Relaxed surfaces of Pd3In (Pm-3m)

Miller indices refer to the conventional cell with roughly a = 4.0 Å. A slab's termination, or an adsorbate's site, needn't be the most stable one. Unless it was free, the lattice is the bulk crystal's, which may come from another functional.

A (111) slab (4 In and 12 Pd atoms), relaxed in r2SCAN:
16
Lattice="5.6551 0 0 2.8275 4.8974 0 0 0 21.266" pbc="T T F"
In 0 0 7.155
Pd 2.828 0.003 7.239
Pd 1.417 2.447 7.239
Pd 4.238 2.447 7.239
Pd 1.405 0.811 9.493
Pd 4.25 0.811 9.493
Pd 2.828 3.275 9.493
In 5.655 3.265 9.492
In 2.828 1.632 11.774
Pd 5.655 1.623 11.773
Pd 4.233 4.086 11.773
Pd 7.077 4.086 11.773
Pd 4.244 2.45 14.027
Pd 7.066 2.45 14.027
Pd 5.655 4.894 14.027
In 0 0 14.111

A (111) slab with H added as an adsorbate (1 H, 12 In and 36 Pd atoms), relaxed in r2SCAN with the first 24 atoms held:
49
Lattice="8.4826 4.8974 0 0 9.7949 0 0 0 21.266" pbc="T T F"
In 0 0 5.905
In 2.828 4.897 5.905
In 5.655 9.795 5.905
Pd 1.417 2.447 5.989
Pd 4.238 2.447 5.989
Pd 0 4.901 5.989
Pd 5.655 4.901 5.989
Pd 1.411 7.344 5.989
Pd 4.244 7.344 5.989
Pd 7.066 7.344 5.989
Pd 2.828 9.798 5.989
Pd 7.072 12.242 5.989
Pd 1.405 0.811 8.243
In 0 3.265 8.242
Pd 2.828 3.275 8.243
In 5.655 3.265 8.242
Pd 1.422 5.709 8.243
Pd 4.233 5.709 8.243
Pd 7.077 5.709 8.243
Pd 0 8.172 8.243
In 2.828 8.162 8.242
Pd 5.655 8.172 8.243
Pd 4.25 10.606 8.243
Pd 7.06 10.606 8.243
Pd 0 1.632 10.538
Pd 1.414 4.081 10.538
Pd 4.225 4.081 10.521
Pd 7.077 4.095 10.521
In 0 6.538 10.515
Pd 2.82 6.516 10.521
In 5.648 6.526 10.515
Pd 1.406 8.992 10.521
Pd 4.257 8.979 10.521
Pd 7.068 8.979 10.538
In 2.834 11.423 10.515
Pd 5.663 11.414 10.521
Pd 1.447 2.43 12.83
Pd 0 4.935 12.83
Pd 5.647 4.891 12.775
Pd 4.232 7.342 12.775
Pd 7.036 7.327 12.83
Pd 1.415 7.357 12.775
Pd 2.836 9.789 12.775
Pd 4.251 12.239 12.775
Pd 7.068 12.254 12.775
In 2.836 4.902 12.859
In 0 9.785 12.859
In 5.647 9.8 12.859
H 0 3.265 13.443

A (111) slab with H added as an adsorbate (1 H, 12 In and 36 Pd atoms), relaxed in r2SCAN with the first 24 atoms held:
49
Lattice="8.4826 4.8974 0 0 9.7949 0 0 0 21.266" pbc="T T F"
In 0 0 5.905
In 2.828 4.897 5.905
In 5.655 9.795 5.905
Pd 1.417 2.447 5.989
Pd 4.238 2.447 5.989
Pd 0 4.901 5.989
Pd 5.655 4.901 5.989
Pd 1.411 7.344 5.989
Pd 4.244 7.344 5.989
Pd 7.066 7.344 5.989
Pd 2.828 9.798 5.989
Pd 7.072 12.242 5.989
Pd 1.405 0.811 8.243
In 0 3.265 8.242
Pd 2.828 3.275 8.243
In 5.655 3.265 8.242
Pd 1.422 5.709 8.243
Pd 4.233 5.709 8.243
Pd 7.077 5.709 8.243
Pd 0 8.172 8.243
In 2.828 8.162 8.242
Pd 5.655 8.172 8.243
Pd 4.25 10.606 8.243
Pd 7.06 10.606 8.243
In 2.828 1.632 10.518
Pd 1.428 4.09 10.52
Pd 4.241 4.089 10.529
Pd 7.069 4.089 10.529
In 0 6.53 10.518
Pd 2.834 6.526 10.529
Pd 8.476 6.526 10.529
Pd 1.399 8.987 10.52
Pd 4.248 8.975 10.529
Pd 7.062 8.975 10.529
Pd 5.655 11.411 10.52
In 5.655 6.53 10.56
Pd 1.415 2.46 12.766
Pd 0.011 4.893 12.766
Pd 1.412 7.358 12.766
Pd 2.817 9.79 12.766
Pd 4.25 12.237 12.766
Pd 7.06 12.237 12.766
In 2.839 4.904 12.864
Pd 5.655 4.895 12.859
In 8.471 4.904 12.864
Pd 4.239 7.347 12.859
Pd 7.071 7.347 12.859
In 5.655 9.782 12.864
H 5.655 6.53 13.675

A (111) slab with O added as an adsorbate (12 In, 1 O and 36 Pd atoms), relaxed in r2SCAN with the first 24 atoms held:
49
Lattice="8.4826 4.8974 0 0 9.7949 0 0 0 21.266" pbc="T T F"
In 0 0 5.905
In 2.828 4.897 5.905
In 5.655 9.795 5.905
Pd 1.417 2.447 5.989
Pd 4.238 2.447 5.989
Pd 0 4.901 5.989
Pd 5.655 4.901 5.989
Pd 1.411 7.344 5.989
Pd 4.244 7.344 5.989
Pd 7.066 7.344 5.989
Pd 2.828 9.798 5.989
Pd 7.072 12.242 5.989
Pd 1.405 0.811 8.243
In 0 3.265 8.242
Pd 2.828 3.275 8.243
In 5.655 3.265 8.242
Pd 1.422 5.709 8.243
Pd 4.233 5.709 8.243
Pd 7.077 5.709 8.243
Pd 0 8.172 8.243
In 2.828 8.162 8.242
Pd 5.655 8.172 8.243
Pd 4.25 10.606 8.243
Pd 7.06 10.606 8.243
Pd 0.005 1.628 10.545
In 2.828 1.645 10.534
Pd 7.07 4.087 10.51
In 0.007 6.527 10.518
Pd 2.828 6.547 10.518
In 5.648 6.527 10.518
Pd 1.398 9.006 10.519
Pd 4.258 9.006 10.519
Pd 7.068 8.984 10.51
Pd 5.65 11.423 10.545
Pd 1.437 4.085 10.556
Pd 4.218 4.085 10.556
Pd 1.347 2.405 12.835
Pd 5.675 4.89 12.773
Pd 1.401 7.39 12.783
Pd 4.254 7.39 12.783
Pd 7.045 7.354 12.77
Pd 2.828 9.807 12.778
Pd 8.463 9.787 12.773
Pd 4.308 12.2 12.835
Pd 7.092 12.251 12.77
In 8.467 4.901 12.863
In 2.828 5.075 12.914
In 5.671 9.798 12.863
O 2.828 3.252 13.968

A (111) slab with O added as an adsorbate (12 In, 1 O and 36 Pd atoms), relaxed in r2SCAN with the first 24 atoms held:
49
Lattice="8.4826 4.8974 0 0 9.7949 0 0 0 21.266" pbc="T T F"
In 0 0 5.905
In 2.828 4.897 5.905
In 5.655 9.795 5.905
Pd 1.417 2.447 5.989
Pd 4.238 2.447 5.989
Pd 0 4.901 5.989
Pd 5.655 4.901 5.989
Pd 1.411 7.344 5.989
Pd 4.244 7.344 5.989
Pd 7.066 7.344 5.989
Pd 2.828 9.798 5.989
Pd 7.072 12.242 5.989
Pd 1.405 0.811 8.243
In 0 3.265 8.242
Pd 2.828 3.275 8.243
In 5.655 3.265 8.242
Pd 1.422 5.709 8.243
Pd 4.233 5.709 8.243
Pd 7.077 5.709 8.243
Pd 0 8.172 8.243
In 2.828 8.162 8.242
Pd 5.655 8.172 8.243
Pd 4.25 10.606 8.243
Pd 7.06 10.606 8.243
Pd 0.003 1.626 10.509
Pd 1.415 4.096 10.519
Pd 4.216 4.082 10.537
Pd 2.824 6.523 10.509
In 5.655 6.54 10.509
Pd 1.413 8.993 10.519
Pd 4.252 8.996 10.528
Pd 7.058 8.996 10.528
In 2.839 11.432 10.525
In 8.472 11.432 10.525
Pd 7.094 13.877 10.537
Pd 5.655 11.434 10.555
Pd 1.417 2.49 12.766
Pd 0.002 4.941 12.78
Pd 5.655 4.955 12.761
Pd 4.212 7.347 12.768
Pd 7.098 7.347 12.768
Pd 1.41 7.387 12.766
Pd 2.825 9.839 12.78
In 0.031 0.057 12.867
Pd 4.18 2.562 12.865
In 2.796 4.955 12.867
In 5.655 9.661 12.917
Pd 7.13 12.357 12.865
O 5.655 11.496 13.979

A (111) slab with O added as an adsorbate (12 In, 1 O and 36 Pd atoms), relaxed in r2SCAN with the first 24 atoms held:
49
Lattice="8.4826 4.8974 0 0 9.7949 0 0 0 21.266" pbc="T T F"
In 0 0 5.905
In 2.828 4.897 5.905
In 5.655 9.795 5.905
Pd 1.417 2.447 5.989
Pd 4.238 2.447 5.989
Pd 0 4.901 5.989
Pd 5.655 4.901 5.989
Pd 1.411 7.344 5.989
Pd 4.244 7.344 5.989
Pd 7.066 7.344 5.989
Pd 2.828 9.798 5.989
Pd 7.072 12.242 5.989
Pd 1.405 0.811 8.243
In 0 3.265 8.242
Pd 2.828 3.275 8.243
In 5.655 3.265 8.242
Pd 1.422 5.709 8.243
Pd 4.233 5.709 8.243
Pd 7.077 5.709 8.243
Pd 0 8.172 8.243
In 2.828 8.162 8.242
Pd 5.655 8.172 8.243
Pd 4.25 10.606 8.243
Pd 7.06 10.606 8.243
Pd 0 1.626 10.543
In 2.82 1.637 10.519
Pd 1.42 4.085 10.543
Pd 4.237 4.09 10.514
In 0 6.521 10.519
Pd 2.833 6.522 10.514
In 5.663 6.535 10.519
Pd 1.405 8.978 10.514
Pd 4.245 8.987 10.514
Pd 7.063 8.982 10.543
Pd 5.65 11.42 10.514
Pd 7.078 13.875 10.514
Pd 4.226 2.463 12.768
In 2.886 4.931 12.828
Pd 5.676 4.904 12.768
Pd 1.419 7.325 12.768
Pd 4.257 7.361 12.768
In 0 9.728 12.828
Pd 2.807 9.801 12.768
In 5.597 9.828 12.828
Pd 7.064 12.223 12.768
Pd 1.42 2.445 12.875
Pd 0 4.904 12.875
Pd 7.063 7.343 12.875
O 0 3.265 14.07
